Relaxed structures from a DFT study of a free-standing (-101) film of 8 cation layers cut from monoclinic (P21/c) Hf0.5Zr0.5O2; Hf and Zr in alternate planes, with 3 × (O added as a peroxide) on each face per 35 Å² cell

They can include metastable forms, forms that only their symmetry keeps from distorting, and reference structures, such as a clean host or a free molecule. Many lattices were held, and may come from another functional. Learned potentials proposed many of the starting structures, and made any amorphous part.

A film (8 Hf, 38 O and 8 Zr atoms), relaxed in r2SCAN+rVV10:
54
Lattice="5.2088 0 0 0 6.7262 0 0 0 31.9" pbc="T T F"
O 0.173 2.037 6.994
O 0.827 2.975 7.928
O 4.311 5.963 7.915
Hf 0.434 0.934 8.628
O 1.448 5.84 8.942
O 3.452 3.041 9.062
Zr 5.159 4.388 9.239
O 4.123 6.398 9.325
O 4.482 2.336 9.874
O 1.706 1.306 10.163
Zr 2.397 6.07 10.76
O 1.336 4.104 10.868
O 3.927 4.553 11.129
Hf 2.822 2.629 11.222
O 3.551 0.706 11.821
O 0.902 6.263 12.124
Hf 0.214 4.338 12.717
O 1.302 2.379 12.818
O 3.965 2.847 13.096
Zr 5.012 0.869 13.241
O 4.326 5.64 13.86
O 1.737 4.548 14.076
Zr 2.407 2.6 14.687
O 1.365 0.615 14.842
O 3.888 1.086 15.086
Hf 2.83 5.844 15.233
O 3.461 3.909 15.871
O 0.856 2.786 16.028
Hf 0.226 0.851 16.667
O 1.284 5.609 16.814
O 3.969 6.08 17.057
Zr 5.012 4.093 17.211
O 4.342 2.147 17.825
O 1.723 1.055 18.04
Zr 2.407 5.825 18.66
O 1.361 3.849 18.804
O 3.907 4.317 19.082
Hf 2.818 2.358 19.183
O 3.506 0.433 19.776
O 0.946 5.991 20.078
Hf 0.218 4.068 20.678
O 1.322 2.144 20.771
O 3.94 2.593 21.031
Zr 5.002 0.628 21.141
O 4.312 5.392 21.738
O 1.876 4.361 22.027
O 1.519 0.301 22.576
Zr 2.554 2.309 22.662
O 0.848 3.656 22.84
O 4.052 0.857 22.958
Hf 3.039 5.764 23.271
O 1.706 0.734 23.986
O 3.433 3.722 23.97
O 2.783 4.661 24.906

A film (8 Hf, 38 O and 8 Zr atoms), relaxed in r2SCAN+rVV10:
54
Lattice="5.2088 0 0 0 6.7262 0 0 0 31.4" pbc="T T F"
O 0.17 2.053 6.995
O 0.827 2.99 7.928
O 4.311 5.978 7.915
Hf 0.434 0.948 8.627
O 1.448 5.855 8.94
O 3.452 3.056 9.061
Zr 5.159 4.402 9.239
O 4.124 6.412 9.325
O 4.482 2.35 9.873
O 1.708 1.32 10.161
Zr 2.398 6.084 10.757
O 1.337 4.118 10.866
O 3.927 4.568 11.13
Hf 2.823 2.644 11.22
O 3.548 0.72 11.824
O 0.899 6.279 12.119
Hf 0.216 4.355 12.716
O 1.303 2.395 12.814
O 3.967 2.862 13.095
Zr 5.015 0.885 13.241
O 4.335 5.655 13.867
O 1.745 4.567 14.069
Zr 2.412 2.616 14.682
O 1.371 0.631 14.836
O 3.894 1.103 15.089
Hf 2.832 5.864 15.235
O 3.455 3.922 15.874
O 0.844 2.805 16.005
Hf 0.234 0.869 16.669
O 1.289 5.633 16.814
O 3.975 6.101 17.056
Zr 5.016 4.114 17.19
O 4.382 2.159 17.852
O 1.774 1.092 18.003
Zr 2.414 5.868 18.67
O 1.362 3.869 18.799
O 3.878 4.324 19.038
Hf 2.84 2.357 19.196
O 3.499 0.457 19.822
O 0.864 6.058 20.001
Hf 0.192 4.101 20.574
O 1.315 2.12 20.766
O 3.955 2.616 21.089
Zr 5.031 0.628 21.235
O 4.226 5.376 21.668
O 1.633 4.34 21.989
Zr 2.382 2.543 22.65
O 1.053 6.645 22.847
O 3.572 0.812 22.887
Hf 2.883 5.531 23.139
O 0.88 1.294 23.303
O 3.771 3.727 23.746
O 3.501 0.377 24.304
O 2.432 3.83 24.405

A film (8 Hf, 38 O and 8 Zr atoms), relaxed in r2SCAN+rVV10:
54
Lattice="5.2088 0 0 0 6.7262 0 0 0 31.4" pbc="T T F"
O 0.165 2.051 6.986
O 0.822 2.988 7.919
O 4.305 5.975 7.905
Hf 0.428 0.947 8.619
O 1.441 5.854 8.933
O 3.445 3.055 9.051
Zr 5.152 4.401 9.228
O 4.116 6.412 9.314
O 4.475 2.35 9.863
O 1.699 1.319 10.154
Zr 2.392 6.083 10.75
O 1.329 4.117 10.859
O 3.921 4.567 11.119
Hf 2.817 2.642 11.211
O 3.546 0.72 11.81
O 0.899 6.277 12.117
Hf 0.209 4.353 12.708
O 1.298 2.393 12.809
O 3.96 2.861 13.086
Zr 5.006 0.883 13.233
O 4.317 5.656 13.847
O 1.726 4.563 14.072
Zr 2.404 2.615 14.677
O 1.359 0.63 14.836
O 3.885 1.101 15.079
Hf 2.826 5.861 15.226
O 3.464 3.926 15.852
O 0.861 2.8 16.025
Hf 0.224 0.868 16.666
O 1.286 5.628 16.814
O 3.968 6.094 17.048
Zr 5.007 4.108 17.195
O 4.335 2.17 17.811
O 1.715 1.072 18.05
Zr 2.41 5.853 18.66
O 1.362 3.863 18.796
O 3.906 4.326 19.073
Hf 2.824 2.368 19.199
O 3.544 0.457 19.745
O 0.957 6.011 20.09
Hf 0.223 4.079 20.623
O 1.344 2.149 20.78
O 3.951 2.601 21.047
Zr 5.012 0.671 21.15
O 4.249 5.444 21.652
O 1.962 4.331 21.975
O 1.572 0.261 22.552
O 0.804 3.734 22.681
Zr 2.581 2.362 22.768
O 4.068 0.836 22.995
Hf 3.096 5.69 23.225
O 3.927 3.796 23.741
O 1.74 0.628 23.982
O 2.608 3.883 24.414
